Relaxed structures from a DFT study of interstitial Cl in amorphous In-Ga oxide (In:Ga = 3:1)

They can include metastable forms and reference structures, such as a clean host or a free molecule. Learned potentials proposed many of the starting structures, and made any amorphous part.

A periodic cell (ClGa18In54O108, charge -1), relaxed in r2SCAN:
181
Lattice="13.2832 0 0 0 13.2832 0 0 0 13.2832" pbc="T T T"
O 13.018 5.221 0.02
O 7.13 4.74 0.104
In 11.11 2.008 0.216
O 7.787 12.383 0.198
O 5.101 2.294 0.277
In 0.71 3.23 0.294
O 4.125 4.795 0.256
O 5.776 7.482 0.349
O 12.789 11.05 0.269
O 10.162 11.376 0.282
In 12.229 7.168 0.772
O 4.922 12.666 0.882
Ga 9.342 12.87 1.141
In 9.376 5.385 1.205
O 3.226 8.786 1.325
Ga 11.382 10.107 1.269
In 3.576 1.172 1.377
Ga 8.354 8.793 1.472
O 1.871 12.973 1.468
O 7.595 1.427 1.593
In 6.732 3.307 1.613
O 12.363 2.908 1.7
O 6.851 9.779 1.721
O 10.77 0.614 1.777
In 2.945 11.16 1.787
In 13.057 12.854 1.906
O 2.168 3.113 1.957
O 8.372 7.048 1.99
In 5.192 8.508 2.055
In 6.382 11.714 2.177
In 3.485 4.732 2.306
O 12.259 8.697 2.293
Cl 1.093 5.963 2.394
O 11.056 6.165 2.361
O 9.75 9.569 2.416
O 8.259 4.389 2.799
O 11.848 11.382 2.784
O 8.582 12.262 2.808
O 5.158 3.67 2.85
O 4.611 10.591 2.888
O 3.88 6.671 3.005
O 1.575 10.26 2.951
In 2.22 8.234 3.108
O 3.37 1.113 3.407
In 11.634 2.055 3.539
In 10.689 7.969 3.624
O 13.275 0.726 3.694
In 7.857 0.816 3.671
In 12.283 5.142 3.661
O 6.032 13.09 3.703
In 7.594 6.2 3.785
O 6.224 7.9 3.848
In 10.045 11.237 3.944
In 1.742 2.362 4.012
In 13.143 10.054 3.993
O 9.731 1.536 4.288
O 0.632 8.086 4.39
Ga 4.465 0.207 4.525
O 0.099 3.564 4.481
O 10.904 3.856 4.512
O 7.068 2.47 4.742
Ga 4.647 7.04 4.696
O 3.629 8.688 4.689
O 8.872 7.718 4.778
Ga 4.523 10.328 4.794
In 5.199 3.506 4.93
In 8.924 3.472 4.923
O 3.104 3.937 4.89
O 5.788 5.577 4.922
O 11.315 9.584 4.885
O 6.361 10.413 4.947
O 11.593 6.627 5.125
Ga 7.411 8.869 5.204
O 3.76 11.981 5.278
O 8.793 10.353 5.496
O 8.369 5.319 5.605
O 0.489 11.286 5.626
O 10.984 12.289 5.648
In 13.209 0.016 5.816
O 4.687 1.538 5.832
O 8.101 0.14 5.875
O 1.663 1.355 5.919
In 0.098 7.279 6.149
O 11.914 1.661 6.193
O 3.622 6.691 6.319
In 10.041 0.773 6.356
In 12.346 3.692 6.448
In 7.318 11.602 6.384
In 9.849 6.571 6.56
O 6.558 7.957 6.631
O 0.63 5.298 6.664
In 10.545 10.283 6.711
In 6.809 1.619 6.842
In 2.659 4.89 6.751
O 4.426 9.861 6.781
Ga 3.16 1.681 6.912
In 6.609 5.81 6.904
Ga 3.228 8.424 6.932
O 6.019 3.712 6.968
O 1.437 8.762 6.986
O 8.912 2.513 7.08
Ga 0.728 10.469 7.242
O 5.91 12.806 7.327
O 10.809 4.841 7.364
In 3.997 11.856 7.389
O 10.305 8.357 7.576
O 3.226 3.232 7.914
O 13.233 12.853 7.95
O 12.783 7.098 8.137
O 12.36 10.122 8.087
O 7.466 10.456 8.134
O 3.363 0.422 8.212
O 8.314 6.04 8.182
O 2.112 11.169 8.224
O 9.925 11.614 8.22
In 5.854 9.163 8.344
O 13.121 3.623 8.52
In 9.211 4.089 8.518
O 5.421 5.736 8.706
Ga 0.161 5.485 8.752
O 3.789 8.347 8.797
Ga 11.725 8.424 8.755
O 6.374 1.696 8.879
In 5.513 3.562 9.079
O 2.105 5.417 9.077
In 11.691 12.151 9.111
In 1.599 13.176 9.161
O 4.812 11.129 9.294
O 10.891 0.858 9.406
Ga 8.591 11.082 9.418
In 5.924 13.045 9.497
In 2.147 3.363 9.845
O 7.409 4.245 9.838
In 12.243 2.358 9.947
Ga 7.229 6.28 9.857
In 3.902 6.543 9.921
O 6.857 8.161 9.865
In 2.969 10.175 9.91
O 7.971 12.734 9.992
O 0.977 1.652 10.084
O 10.201 3.51 10.334
O 12.862 5.576 10.522
O 11.491 8.43 10.513
In 9.191 1.001 10.638
O 4.131 3.404 10.651
O 2.384 12.269 10.803
O 1.359 9.385 10.879
O 9.267 10.325 10.912
O 12.251 11.585 10.981
O 8.643 6.263 11.107
O 5.693 6.285 11.23
O 5.282 0.033 11.434
O 4.239 9.424 11.53
In 8.318 4.054 11.709
O 2.914 6.901 11.673
In 9.795 7.995 11.676
O 7.821 1.995 11.796
In 6.204 8.545 11.829
In 12.801 9.582 11.792
In 11.415 4.78 11.854
In 1.096 6.033 11.895
O 6.552 10.607 11.942
O 12.381 2.855 12.01
O 1.92 4.022 11.961
In 4.666 11.496 12.177
O 10.296 0.411 12.338
Ga 8.338 10.828 12.448
Ga 3.705 3.227 12.463
In 2.523 8.792 12.626
Ga 11.623 12.307 12.561
In 1.61 12.967 12.566
O 2.506 1.687 12.904
O 10.534 6.365 12.93
O 0.577 7.9 12.937
O 8.343 8.917 12.916
In 6.517 0.783 12.958
Ga 5.584 5.776 12.984
O 2.756 11.061 13.033
O 11.223 8.89 13.096
O 12.936 0.35 13.179
O 9.866 3.753 13.213

A periodic cell (ClGa18In54O108, charge -1), relaxed in HSE06:
181
Lattice="13.2832 0 0 0 13.2832 0 0 0 13.2832" pbc="T T T"
O 13.04 5.209 0.027
O 7.126 4.72 0.08
In 11.117 2 0.202
O 4.145 4.796 0.245
O 12.807 11.005 0.243
O 7.826 12.394 0.169
O 5.089 2.284 0.282
In 0.722 3.235 0.306
O 5.769 7.488 0.343
O 10.192 11.358 0.295
In 12.246 7.158 0.776
O 4.977 12.688 0.881
Ga 9.369 12.845 1.134
In 9.4 5.383 1.218
O 3.221 8.781 1.329
Ga 11.408 10.091 1.264
In 3.594 1.137 1.379
Ga 8.36 8.792 1.478
O 1.871 12.941 1.497
O 7.556 1.45 1.599
In 6.726 3.328 1.614
O 12.389 2.854 1.67
O 6.858 9.781 1.743
O 10.759 0.628 1.774
In 2.916 11.118 1.794
In 13.055 12.875 1.926
O 2.16 3.152 1.976
O 8.38 7.043 1.983
In 5.193 8.516 2.05
In 6.381 11.71 2.192
In 3.497 4.741 2.274
O 12.259 8.686 2.297
Cl 1.071 5.974 2.422
O 11.069 6.169 2.365
O 9.758 9.566 2.418
O 8.246 4.411 2.784
O 11.866 11.381 2.774
O 8.585 12.272 2.803
O 5.168 3.713 2.855
O 4.603 10.6 2.876
O 3.855 6.659 3.011
O 1.571 10.228 2.97
In 2.216 8.218 3.126
O 3.374 1.135 3.399
In 11.611 2.061 3.502
In 10.692 7.978 3.622
O 13.24 0.744 3.701
In 7.843 0.829 3.655
In 12.274 5.165 3.696
O 6.032 13.088 3.704
In 7.59 6.207 3.777
O 6.216 7.889 3.832
In 10.046 11.232 3.931
In 1.744 2.398 4.016
In 13.142 10.054 4.005
O 9.712 1.547 4.273
O 10.884 3.844 4.445
O 0.634 8.097 4.417
Ga 4.461 0.215 4.519
O 0.086 3.585 4.5
O 7.07 2.481 4.739
Ga 4.64 7.038 4.692
O 3.642 8.688 4.668
O 8.868 7.722 4.764
Ga 4.52 10.328 4.789
In 5.205 3.517 4.93
In 8.92 3.482 4.93
O 3.113 3.917 4.929
O 5.784 5.587 4.935
O 11.305 9.599 4.872
O 6.354 10.404 4.956
O 11.593 6.643 5.127
Ga 7.409 8.867 5.204
O 3.773 11.983 5.275
O 8.785 10.36 5.492
O 8.362 5.331 5.588
O 0.465 11.303 5.634
O 10.95 12.293 5.632
In 13.204 0.036 5.82
O 4.686 1.543 5.823
O 8.08 0.149 5.878
O 1.659 1.361 5.894
O 11.897 1.659 6.216
In 0.101 7.276 6.163
In 10.022 0.784 6.302
O 3.603 6.7 6.318
In 7.308 11.607 6.375
In 12.342 3.686 6.453
In 9.837 6.576 6.545
O 6.561 7.954 6.629
O 0.639 5.307 6.675
In 10.538 10.287 6.698
In 6.802 1.627 6.836
In 2.658 4.895 6.753
O 4.412 9.857 6.781
Ga 3.153 1.695 6.893
In 6.609 5.808 6.906
O 6.019 3.717 6.969
Ga 3.22 8.424 6.955
O 1.433 8.766 6.989
O 8.905 2.517 7.075
Ga 0.725 10.474 7.243
O 10.768 4.825 7.294
O 5.9 12.794 7.326
In 3.99 11.854 7.387
O 10.311 8.354 7.549
O 3.206 3.235 7.905
O 13.226 12.856 7.958
O 12.771 7.09 8.142
O 12.354 10.116 8.069
O 7.454 10.463 8.123
O 3.329 0.415 8.173
O 8.308 6.03 8.178
O 2.107 11.168 8.23
O 9.942 11.591 8.23
In 5.852 9.165 8.327
O 13.045 3.653 8.507
In 9.221 4.093 8.512
O 5.416 5.724 8.71
Ga 11.714 8.427 8.745
Ga 0.166 5.486 8.765
O 3.794 8.355 8.805
O 6.327 1.692 8.854
In 5.535 3.569 9.088
O 2.106 5.404 9.093
In 11.69 12.158 9.114
In 1.591 13.196 9.155
O 4.796 11.146 9.293
Ga 8.588 11.079 9.403
O 10.903 0.857 9.477
In 5.92 13.047 9.488
O 7.424 4.245 9.845
In 12.243 2.377 9.948
In 2.187 3.37 9.854
Ga 7.241 6.286 9.859
In 3.911 6.558 9.914
O 6.827 8.16 9.855
In 2.965 10.21 9.931
O 0.982 1.701 10.02
O 7.966 12.737 9.951
O 10.224 3.579 10.33
O 12.887 5.574 10.54
O 11.472 8.44 10.503
In 9.196 0.934 10.68
O 4.149 3.377 10.658
O 2.319 12.287 10.806
O 1.376 9.408 10.913
O 9.236 10.337 10.909
O 12.217 11.556 10.972
O 8.64 6.28 11.114
O 5.694 6.297 11.226
O 5.322 0.007 11.438
O 4.232 9.437 11.533
In 8.346 4.046 11.704
O 2.913 6.899 11.654
In 9.81 7.976 11.7
O 7.849 1.984 11.795
In 6.183 8.536 11.815
In 12.801 9.564 11.785
In 11.439 4.774 11.86
In 1.114 6.015 11.905
O 12.387 2.846 12.008
O 1.939 4.004 11.977
O 6.545 10.573 11.999
In 4.702 11.495 12.212
O 10.314 0.388 12.364
Ga 3.716 3.212 12.474
Ga 8.335 10.813 12.453
In 2.532 8.775 12.623
Ga 11.642 12.275 12.567
In 1.62 12.95 12.598
O 2.502 1.669 12.941
O 10.554 6.344 12.935
O 0.59 7.876 12.932
O 8.37 8.917 12.928
In 6.529 0.79 12.97
Ga 5.603 5.777 12.975
O 2.802 11.089 13.043
O 11.243 8.861 13.098
O 12.946 0.306 13.194
O 9.878 3.751 13.22

A periodic cell (Ga18In54O108), relaxed in r2SCAN:
180
Lattice="13.2832 0 0 0 13.2832 0 0 0 13.2832" pbc="T T T"
O 9.906 3.715 0.011
O 7.144 4.701 0.132
O 13.008 10.798 0.115
O 7.843 12.293 0.128
In 11.05 1.924 0.179
O 5.152 2.188 0.316
O 4.159 4.74 0.282
O 13.102 5.15 0.254
O 10.316 11.354 0.313
In 0.779 3.155 0.369
O 5.738 7.449 0.377
O 5.011 12.571 0.826
In 12.263 7.132 0.86
Ga 9.321 12.774 1.138
In 3.624 0.85 1.315
In 9.456 5.346 1.301
Ga 11.506 10.106 1.259
O 3.121 8.616 1.442
Ga 8.396 8.8 1.495
O 1.767 12.748 1.505
O 7.633 1.356 1.584
In 6.746 3.226 1.603
O 10.646 0.589 1.743
O 12.558 2.34 1.684
O 6.859 9.729 1.779
In 12.919 0.004 1.949
O 8.485 7.054 2.035
In 2.745 10.908 1.953
In 5.159 8.48 2.074
O 1.849 3.54 2.232
In 6.352 11.649 2.247
In 3.547 4.628 2.313
O 12.378 8.733 2.4
O 9.82 9.584 2.42
O 11.178 6.167 2.455
O 11.907 11.498 2.685
O 8.27 4.367 2.818
O 8.543 12.213 2.811
O 5.218 3.62 2.893
O 4.555 10.531 2.886
O 3.787 6.519 3.066
In 2.148 7.927 3.194
O 3.337 1.127 3.34
O 1.65 9.938 3.358
In 7.889 0.81 3.664
In 11.723 2.219 3.728
In 10.686 7.994 3.654
O 6.005 13.112 3.677
In 7.601 6.171 3.793
O 6.187 7.82 3.827
O 0.008 0.779 3.859
In 12.483 5.324 3.854
In 10.051 11.26 3.926
In 13.09 10.324 3.969
In 1.777 2.422 4.092
O 0.759 6.76 4.125
O 9.783 1.576 4.308
Ga 4.422 0.206 4.498
O 10.915 4.023 4.515
O 0.076 3.566 4.583
Ga 4.636 6.936 4.717
O 3.63 8.573 4.698
O 7.107 2.444 4.768
O 8.856 7.717 4.782
Ga 4.484 10.264 4.795
In 8.953 3.483 4.94
O 5.806 5.522 4.949
O 11.394 9.613 4.886
O 6.339 10.377 4.909
In 5.229 3.458 4.973
O 3.147 3.869 5.029
Ga 7.382 8.836 5.191
O 3.746 11.951 5.246
O 11.553 6.761 5.26
O 8.799 10.333 5.461
O 8.364 5.317 5.634
O 0.495 11.391 5.644
O 10.969 12.279 5.636
O 4.689 1.481 5.847
O 8.111 0.112 5.854
In 13.271 0.109 5.938
O 1.714 1.385 5.991
In 0.127 7.207 6.143
O 11.902 1.702 6.252
O 3.603 6.618 6.346
In 10.042 0.759 6.373
In 7.31 11.572 6.353
In 12.334 3.717 6.588
In 9.803 6.582 6.606
O 6.53 7.923 6.619
O 1.403 8.807 6.593
O 4.395 9.825 6.749
In 10.531 10.27 6.704
In 2.657 4.831 6.85
O 0.616 5.249 6.782
Ga 3.204 8.376 6.847
In 6.835 1.587 6.854
In 6.597 5.768 6.938
Ga 3.212 1.643 6.994
O 6.04 3.663 7.008
O 8.933 2.498 7.11
Ga 0.709 10.474 7.207
O 5.9 12.752 7.317
O 10.801 4.881 7.444
In 3.975 11.811 7.369
O 10.304 8.359 7.604
O 3.288 3.177 8.013
O 0.018 12.837 8.027
O 12.369 10.102 8.067
O 7.479 10.405 8.094
O 8.296 6.022 8.217
O 12.945 7.167 8.213
O 2.099 11.072 8.237
O 9.933 11.603 8.213
O 3.373 0.341 8.277
In 5.837 9.139 8.327
O 13.089 3.638 8.65
In 9.213 4.071 8.567
O 5.406 5.677 8.736
O 3.705 8.281 8.734
Ga 11.738 8.403 8.753
O 6.407 1.639 8.894
Ga 0.182 5.498 8.861
In 5.521 3.5 9.129
O 2.125 5.366 9.118
In 11.698 12.143 9.102
O 10.881 0.853 9.343
O 4.794 11.044 9.264
In 1.652 13.085 9.315
Ga 8.591 11.046 9.386
In 5.9 12.985 9.479
O 6.814 8.119 9.849
In 2.178 3.304 9.917
O 7.414 4.216 9.879
Ga 7.223 6.243 9.885
In 3.889 6.504 9.923
In 2.961 10.037 9.886
In 12.258 2.287 10.012
O 7.946 12.681 9.975
O 0.994 1.599 10.091
O 10.191 3.485 10.399
O 11.435 8.377 10.511
In 9.147 0.993 10.552
O 12.867 5.622 10.636
O 4.165 3.302 10.731
O 1.373 9.283 10.927
O 9.262 10.311 10.9
O 12.293 11.516 10.95
O 2.397 12.09 10.954
O 8.63 6.239 11.156
O 5.701 6.261 11.257
O 5.271 13.252 11.419
O 4.208 9.339 11.506
O 2.95 6.81 11.71
In 9.794 7.922 11.743
O 7.838 1.965 11.804
In 8.348 4.026 11.752
In 6.159 8.473 11.82
In 12.788 9.405 11.764
In 11.466 4.726 11.934
O 6.473 10.534 11.912
O 1.909 3.976 11.955
In 1.134 5.935 12.011
O 12.397 2.818 12.068
O 10.289 0.381 12.201
In 4.593 11.447 12.152
Ga 8.239 10.767 12.363
Ga 3.747 3.161 12.55
Ga 11.528 12.25 12.46
In 2.556 8.662 12.669
In 1.252 12.181 12.688
In 6.549 0.709 12.93
O 8.342 8.907 12.934
Ga 5.608 5.73 13.006
O 10.582 6.301 12.993
O 0.615 7.784 13.02
O 12.86 0.148 13.12
O 2.501 1.866 13.22
O 11.24 8.803 13.177
O 2.825 10.813 13.193
